Relaxed point defects in CdGaSbTe (R3m)

Each is one defect in a periodic cell, named by the atoms that it adds and removes. Nearby atoms may have rearranged, and its site needn't be the most stable one. Unless it was free, the lattice is the bulk crystal's, which may come from another functional.

Ga in place of one Cd atom (Cd22Ga24Sb23Te23, charge +1), relaxed in r2SCAN+rVV10:
92
Lattice="0 2.5511 14.8205 13.2561 -2.5511 7.4103 11.0468 11.4801 0" pbc="T T T"
Sb 11.048 11.483 2.667
Sb 4.444 0.012 2.806
Sb 6.639 3.829 2.801
Sb 8.832 7.633 2.798
Sb 13.261 7.641 2.798
Ga 13.277 10.192 3.548
Ga 8.842 2.547 3.609
Ga 4.424 2.558 3.614
Ga 6.608 6.368 3.622
Ga 11.042 6.373 3.616
Te 8.864 10.215 6.206
Te 13.244 10.22 6.216
Te 11.153 -1.338 6.32
Te 8.864 2.528 6.267
Te 4.429 2.562 6.274
Te 13.264 2.56 6.251
Te 6.628 6.365 6.284
Te 11.047 6.395 6.279
Te 15.473 6.381 6.266
Te 17.706 10.209 6.266
Cd 2.21 1.278 7.409
Cd 6.635 1.283 7.433
Cd 11.076 1.279 7.438
Cd 15.448 1.282 7.444
Cd 8.846 5.087 7.431
Cd 13.257 5.113 7.432
Cd 17.671 5.081 7.426
Cd 15.462 8.945 7.4
Cd 19.891 8.903 7.43
Cd 11.048 8.954 7.442
Cd 4.404 5.105 7.461
Sb 2.22 1.276 10.192
Sb 6.634 1.285 10.209
Sb 11.031 1.294 10.207
Sb 15.482 1.294 10.212
Sb 4.406 5.094 10.248
Sb 8.833 5.111 10.21
Sb 13.255 5.112 10.211
Sb 17.677 5.104 10.203
Sb 15.461 8.937 10.181
Sb 19.869 8.941 10.199
Sb 11.044 8.959 10.231
Ga 22.063 7.636 10.946
Ga 8.829 0.002 11.023
Ga 13.248 0.025 10.951
Ga 2.173 3.807 11.007
Ga 6.624 3.825 11.028
Ga 11.036 3.841 11.021
Ga 15.459 3.842 11.029
Ga 8.827 7.659 11.006
Ga 13.25 7.662 11.003
Ga 17.657 7.65 11.002
Ga 11.044 11.519 11.004
Ga 15.471 11.474 11.002
Te 13.261 -0.024 13.619
Te 8.84 0.009 13.681
Te 2.115 3.772 13.735
Te 6.619 3.837 13.694
Te 11.036 3.832 13.682
Te 15.462 3.841 13.687
Te 8.855 7.682 13.669
Te 13.245 7.69 13.665
Te 17.677 7.653 13.661
Te 15.474 11.49 13.662
Te 11.054 11.601 13.735
Cd 13.251 2.529 14.806
Ga 0.005 2.55 14.788
Cd 6.646 6.398 14.844
Cd 11.052 6.385 14.839
Cd 15.455 6.401 14.832
Cd 19.904 6.386 14.81
Cd 8.828 10.221 14.848
Cd 17.679 10.199 14.832
Cd 22.102 10.199 14.816
Cd 4.422 2.538 14.858
Cd 8.836 2.55 14.864
Cd 13.28 10.223 14.851
Sb 13.259 2.557 17.595
Sb 11.049 6.384 17.616
Sb 15.47 6.38 17.609
Sb 19.885 6.378 17.594
Sb 17.671 10.205 17.609
Sb 22.087 10.196 17.6
Sb 8.861 2.544 17.653
Ga 11.078 1.25 18.41
Ga 6.64 1.261 18.429
Ga 13.254 5.106 18.411
Ga 17.668 5.1 18.42
Ga 15.466 8.917 18.43
Ga 19.867 8.916 18.407
Te 17.669 5.078 21.08
Te 19.88 8.916 21.068

One Cd vacancy (Cd22Ga23Sb23Te23, charge -2), relaxed in r2SCAN+rVV10:
91
Lattice="0 2.5511 14.8205 13.2561 -2.5511 7.4103 11.0468 11.4801 0" pbc="T T T"
Sb 11.036 11.48 2.424
Sb 4.382 -0.01 2.767
Sb 6.618 3.83 2.799
Sb 8.845 7.68 2.766
Ga 13.128 10.26 3.534
Ga 4.39 2.533 3.587
Ga 8.822 2.544 3.6
Ga 6.646 6.385 3.59
Ga 11.042 6.391 3.578
Te 8.848 10.218 6.236
Te 13.252 10.219 6.225
Te 11.334 -1.442 6.345
Te 4.407 2.545 6.266
Te 8.861 2.529 6.268
Te 13.257 2.527 6.274
Te 6.627 6.37 6.27
Te 11.052 6.392 6.259
Te 15.465 6.378 6.254
Te 17.701 10.196 6.262
Cd 11.046 1.118 7.369
Cd 15.461 1.105 7.372
Cd 6.626 1.273 7.43
Cd 8.85 5.09 7.428
Cd 13.256 5.08 7.418
Cd 17.69 5.097 7.417
Cd 15.456 8.944 7.407
Cd 11.051 8.954 7.433
Cd 20.016 9.006 7.361
Cd 2.188 1.267 7.464
Cd 4.408 5.094 7.457
Sb 2.18 1.28 10.244
Sb 6.622 1.27 10.213
Sb 11.061 1.252 10.173
Sb 15.443 1.25 10.175
Sb 4.39 5.085 10.239
Sb 8.837 5.092 10.211
Sb 13.254 5.094 10.203
Sb 17.676 5.099 10.204
Sb 11.042 8.949 10.22
Sb 15.459 8.932 10.193
Sb 19.909 8.921 10.166
Ga 13.243 -0.132 10.954
Ga 8.843 -0.018 10.993
Ga 6.612 3.821 11.02
Ga 11.04 3.786 11.005
Ga 15.46 3.789 10.994
Ga 8.837 7.644 11.012
Ga 13.241 7.645 11.007
Ga 17.686 7.662 10.983
Ga 22.189 7.71 10.954
Ga 15.436 11.482 11.026
Ga 2.191 3.811 11.17
Ga 11.033 11.464 11.169
Te 13.257 -0.015 13.642
Te 8.852 -0.009 13.67
Te 6.596 3.82 13.689
Te 11.042 3.814 13.679
Te 15.453 3.818 13.67
Te 8.844 7.683 13.679
Te 13.251 7.685 13.674
Te 17.68 7.653 13.66
Te 15.453 11.488 13.688
Te 1.906 3.646 13.769
Te 11.05 11.823 13.766
Cd 4.273 2.626 14.785
Cd 6.63 6.391 14.835
Cd 11.048 6.376 14.836
Cd 15.461 6.381 14.833
Cd 19.906 6.389 14.833
Cd 17.667 10.213 14.837
Cd 8.982 10.283 14.782
Cd 13.123 10.282 14.777
Cd 8.816 2.541 14.854
Cd 13.253 2.513 14.868
Cd 22.113 10.199 14.878
Sb 8.84 2.541 17.638
Sb 13.249 2.517 17.648
Sb 11.046 6.378 17.619
Sb 15.458 6.374 17.616
Sb 19.885 6.383 17.618
Sb 13.251 10.229 17.58
Sb 17.681 10.207 17.62
Sb 22.118 10.222 17.653
Ga 6.592 1.29 18.412
Ga 13.243 5.071 18.432
Ga 17.67 5.092 18.424
Ga 15.441 8.936 18.399
Ga 19.901 8.938 18.437
Ga 11.021 1.278 18.571
Te 17.643 5.081 21.09
Te 19.905 8.929 21.1

Cd in place of one Ga atom (Cd24Ga22Sb23Te23, charge -1), relaxed in r2SCAN+rVV10:
92
Lattice="0 2.5511 14.8205 13.2561 -2.5511 7.4103 11.0468 11.4801 0" pbc="T T T"
Cd 0.002 0.009 0.05
Sb 4.409 -0.009 2.785
Sb 6.623 3.852 2.771
Sb 8.817 7.64 2.814
Sb 13.25 7.646 2.821
Sb 11.043 11.495 2.819
Ga 4.43 2.538 3.57
Ga 8.816 2.572 3.583
Ga 6.607 6.38 3.624
Ga 11.031 6.353 3.581
Ga 13.239 10.197 3.616
Te 11.056 -1.28 6.242
Te 8.85 2.548 6.247
Te 13.267 2.54 6.243
Te 4.448 2.568 6.222
Te 11.055 6.334 6.237
Te 17.68 10.196 6.249
Te 6.629 6.381 6.282
Te 15.477 6.367 6.277
Te 8.858 10.213 6.275
Te 13.251 10.208 6.273
Cd 2.256 1.297 7.416
Cd 6.633 1.271 7.406
Cd 11.059 1.258 7.416
Cd 15.472 1.253 7.415
Cd 4.417 5.1 7.435
Cd 8.839 5.089 7.433
Cd 13.267 5.079 7.43
Cd 17.698 5.098 7.431
Cd 11.051 8.87 7.422
Cd 15.464 8.928 7.428
Cd 19.898 8.918 7.414
Sb 15.477 1.249 10.193
Sb 2.301 1.322 10.17
Sb 6.658 1.252 10.179
Sb 11.066 1.265 10.193
Sb 13.28 5.048 10.205
Sb 4.438 5.133 10.208
Sb 8.817 5.063 10.205
Sb 17.672 5.103 10.208
Sb 11.053 8.819 10.174
Sb 15.45 8.92 10.203
Sb 19.891 8.919 10.194
Ga 8.851 -0.011 10.987
Ga 13.259 -0.003 11.034
Ga 2.242 3.826 10.982
Ga 6.611 3.788 10.996
Ga 11.037 3.807 10.999
Ga 15.476 3.783 11.004
Ga 8.842 7.607 10.979
Ga 13.238 7.59 10.983
Ga 22.09 7.64 11.027
Ga 17.659 7.656 11
Cd 11.045 11.473 11.014
Ga 15.484 11.486 10.972
Te 8.818 0.01 13.64
Te 8.847 7.659 13.65
Te 15.466 11.479 13.647
Te 13.264 -0.005 13.687
Te 2.207 3.82 13.657
Te 6.618 3.824 13.662
Te 11.051 3.82 13.662
Te 15.469 3.82 13.668
Te 17.681 7.65 13.665
Te 13.27 7.659 13.657
Te 11.057 11.479 13.83
Cd 4.405 2.539 14.828
Cd 13.257 2.544 14.842
Cd 8.831 2.553 14.826
Cd 6.644 6.385 14.813
Cd 11.055 6.382 14.808
Cd 15.463 6.378 14.831
Cd 19.896 6.391 14.848
Cd 17.661 10.207 14.828
Cd 22.058 10.231 14.838
Cd 8.833 10.197 14.863
Cd 13.279 10.2 14.871
Sb 13.257 2.533 17.615
Sb 8.807 2.591 17.602
Sb 11.05 6.364 17.584
Sb 15.47 6.376 17.611
Sb 19.905 6.401 17.62
Sb 17.625 10.196 17.606
Sb 22.009 10.261 17.588
Ga 6.609 1.264 18.403
Ga 10.993 1.287 18.386
Ga 13.254 5.08 18.396
Ga 17.694 5.122 18.409
Ga 15.431 8.916 18.437
Ga 19.849 8.964 18.389
Te 17.677 5.104 21.076
Te 19.893 8.923 21.062
